Relaxed structures from a DFT study of Si (Fd-3m); in shear on (111) along [-1-12]

They can include metastable forms, forms that only their symmetry keeps from distorting, and reference structures, such as a clean host or a free molecule. Many lattices were held, and may come from another functional.

The crystal (Si), relaxed in r2SCAN with its shear strain held at 1.4% and its other strains free:
{"group": "C2/m", "cell": {"a": 6.67, "b": 3.842, "c": 3.823, "beta": 124.76}, "sites": [["Si", "4i", 0.1253, 0, 0.375]]}

The crystal (Si), relaxed in r2SCAN with its shear strain held at 3.5% and its other strains free:
{"group": "C2/m", "cell": {"a": 6.68, "b": 3.835, "c": 3.788, "beta": 123.97}, "sites": [["Si", "4i", 0.1258, 0, 0.3748]]}

The crystal (Si), relaxed in r2SCAN with its shear strain held at 7% and its other strains free:
{"group": "C2/m", "cell": {"a": 6.689, "b": 3.823, "c": 3.732, "beta": 122.58}, "sites": [["Si", "4i", 0.1264, 0, 0.3742]]}

The crystal (Si), relaxed in r2SCAN with its shear strain held at 10.5% and its other strains free:
{"group": "C2/m", "cell": {"a": 6.689, "b": 3.813, "c": 3.679, "beta": 121.09}, "sites": [["Si", "4i", 0.1271, 0, 0.3731]]}

The crystal (Si), relaxed in r2SCAN with its shear strain held at 14% and its other strains free:
{"group": "C2/m", "cell": {"a": 6.678, "b": 3.804, "c": 3.629, "beta": 119.49}, "sites": [["Si", "4i", 0.128, 0, 0.3717]]}

The crystal (Si), relaxed in r2SCAN with its shear strain held at 17.5% and its other strains free:
{"group": "C2/m", "cell": {"a": 6.652, "b": 3.798, "c": 3.58, "beta": 117.77}, "sites": [["Si", "4i", 0.1292, 0, 0.3699]]}

The crystal (Si), relaxed in r2SCAN with its shear strain held at 21% and its other strains free:
{"group": "C2/m", "cell": {"a": 6.616, "b": 3.793, "c": 3.531, "beta": 115.96}, "sites": [["Si", "4i", 0.1309, 0, 0.3678]]}

The crystal (Si), relaxed in r2SCAN with its shear strain held at 28% and its other strains free:
{"group": "C2/m", "cell": {"a": 6.55, "b": 3.79, "c": 3.433, "beta": 112.32}, "sites": [["Si", "4i", 0.136, 0.5, 0.8654]]}

The crystal (Si), relaxed in r2SCAN with its shear strain held at 26.25% and its other strains free:
{"group": "C2/m", "cell": {"a": 6.564, "b": 3.789, "c": 3.461, "beta": 113.2}, "sites": [["Si", "4i", 0.1343, 0, 0.3655]]}

The crystal (Si), relaxed in r2SCAN with its shear strain held at 24.5% and its other strains free:
{"group": "C2/m", "cell": {"a": 6.581, "b": 3.79, "c": 3.484, "beta": 114.13}, "sites": [["Si", "4i", 0.133, 0, 0.3662]]}

The crystal (Si), relaxed in PBEsol with its shear strain held at 1.4% and its other strains free:
{"group": "C2/m", "cell": {"a": 6.666, "b": 3.839, "c": 3.82, "beta": 124.76}, "sites": [["Si", "4i", 0.1253, 0, 0.375]]}

The crystal (Si), relaxed in PBEsol with its shear strain held at 3.5% and its other strains free:
{"group": "C2/m", "cell": {"a": 6.675, "b": 3.832, "c": 3.785, "beta": 123.97}, "sites": [["Si", "4i", 0.1258, 0, 0.3748]]}

The crystal (Si), relaxed in PBEsol with its shear strain held at 7% and its other strains free:
{"group": "C2/m", "cell": {"a": 6.684, "b": 3.82, "c": 3.729, "beta": 122.58}, "sites": [["Si", "4i", 0.1266, 0, 0.3741]]}

The crystal (Si), relaxed in PBEsol with its shear strain held at 10.5% and its other strains free:
{"group": "C2/m", "cell": {"a": 6.68, "b": 3.81, "c": 3.675, "beta": 121.08}, "sites": [["Si", "4i", 0.1275, 0, 0.373]]}

The crystal (Si), relaxed in PBEsol with its shear strain held at 14% and its other strains free:
{"group": "C2/m", "cell": {"a": 6.663, "b": 3.801, "c": 3.623, "beta": 119.46}, "sites": [["Si", "4i", 0.1285, 0, 0.3713]]}

The crystal (Si), relaxed in PBEsol with its shear strain held at 17.5% and its other strains free:
{"group": "C2/m", "cell": {"a": 6.631, "b": 3.795, "c": 3.569, "beta": 117.73}, "sites": [["Si", "4i", 0.1301, 0, 0.3693]]}

The crystal (Si), relaxed in PBEsol with its shear strain held at 21% and its other strains free:
{"group": "C2/m", "cell": {"a": 6.595, "b": 3.791, "c": 3.518, "beta": 115.95}, "sites": [["Si", "4i", 0.132, 0, 0.367]]}

The crystal (Si), relaxed in PBEsol with its shear strain held at 24.5% and its other strains free:
{"group": "C2/m", "cell": {"a": 6.555, "b": 3.79, "c": 3.465, "beta": 114.13}, "sites": [["Si", "4i", 0.1344, 0.5, 0.865]]}

The crystal (Si), relaxed in PBEsol with its shear strain held at 28% and its other strains free:
{"group": "C2/m", "cell": {"a": 6.514, "b": 3.794, "c": 3.398, "beta": 112.36}, "sites": [["Si", "4i", 0.1381, 0.5, 0.8634]]}

The crystal (Si), relaxed in PBEsol with its shear strain held at 26.25% and its other strains free:
{"group": "C2/m", "cell": {"a": 6.535, "b": 3.791, "c": 3.434, "beta": 113.23}, "sites": [["Si", "4i", 0.1361, 0.5, 0.8642]]}

The crystal (Si), relaxed in PBEsol with its shear strain held at 25.38% and its other strains free:
{"group": "C2/m", "cell": {"a": 6.545, "b": 3.79, "c": 3.451, "beta": 113.67}, "sites": [["Si", "4i", 0.1351, 0.5, 0.8644]]}

The crystal (Si), relaxed in PBEsol with its shear strain held at 22.93% and its other strains free:
{"group": "C2/m", "cell": {"a": 6.573, "b": 3.79, "c": 3.489, "beta": 114.94}, "sites": [["Si", "4i", 0.1332, 0, 0.3659]]}

The crystal (Si), relaxed in RPBE with its shear strain held at 1.4% and its other strains free:
{"group": "C2/m", "cell": {"a": 6.741, "b": 3.883, "c": 3.864, "beta": 124.76}, "sites": [["Si", "4i", 0.1253, 0, 0.375]]}

The crystal (Si), relaxed in RPBE with its shear strain held at 3.5% and its other strains free:
{"group": "C2/m", "cell": {"a": 6.751, "b": 3.876, "c": 3.828, "beta": 123.97}, "sites": [["Si", "4i", 0.1257, 0, 0.3748]]}

The crystal (Si), relaxed in RPBE with its shear strain held at 7% and its other strains free:
{"group": "C2/m", "cell": {"a": 6.76, "b": 3.864, "c": 3.772, "beta": 122.58}, "sites": [["Si", "4i", 0.1264, 0, 0.3742]]}

The crystal (Si), relaxed in RPBE with its shear strain held at 10.5% and its other strains free:
{"group": "C2/m", "cell": {"a": 6.759, "b": 3.854, "c": 3.718, "beta": 121.09}, "sites": [["Si", "4i", 0.1271, 0, 0.3731]]}

The crystal (Si), relaxed in RPBE with its shear strain held at 14% and its other strains free:
{"group": "C2/m", "cell": {"a": 6.747, "b": 3.846, "c": 3.667, "beta": 119.49}, "sites": [["Si", "4i", 0.1279, 0, 0.3717]]}

The crystal (Si), relaxed in RPBE with its shear strain held at 17.5% and its other strains free:
{"group": "C2/m", "cell": {"a": 6.72, "b": 3.84, "c": 3.616, "beta": 117.76}, "sites": [["Si", "4i", 0.1293, 0, 0.37]]}

The crystal (Si), relaxed in RPBE with its shear strain held at 21% and its other strains free:
{"group": "C2/m", "cell": {"a": 6.682, "b": 3.835, "c": 3.567, "beta": 115.95}, "sites": [["Si", "4i", 0.1311, 0, 0.368]]}

The crystal (Si), relaxed in RPBE with its shear strain held at 28% and its other strains free:
{"group": "C2/m", "cell": {"a": 6.608, "b": 3.834, "c": 3.459, "beta": 112.33}, "sites": [["Si", "4i", 0.1367, 0.5, 0.8654]]}

The crystal (Si), relaxed in RPBE with its shear strain held at 26.25% and its other strains free:
{"group": "C2/m", "cell": {"a": 6.627, "b": 3.832, "c": 3.491, "beta": 113.21}, "sites": [["Si", "4i", 0.1348, 0.5, 0.8656]]}

The crystal (Si), relaxed in RPBE with its shear strain held at 24.5% and its other strains free:
{"group": "C2/m", "cell": {"a": 6.645, "b": 3.833, "c": 3.516, "beta": 114.13}, "sites": [["Si", "4i", 0.1334, 0, 0.3663]]}

The crystal (Si), relaxed in RPBE with its shear strain held at 22.75% and its other strains free:
{"group": "C2/m", "cell": {"a": 6.663, "b": 3.834, "c": 3.542, "beta": 115.04}, "sites": [["Si", "4i", 0.1321, 0, 0.3671]]}
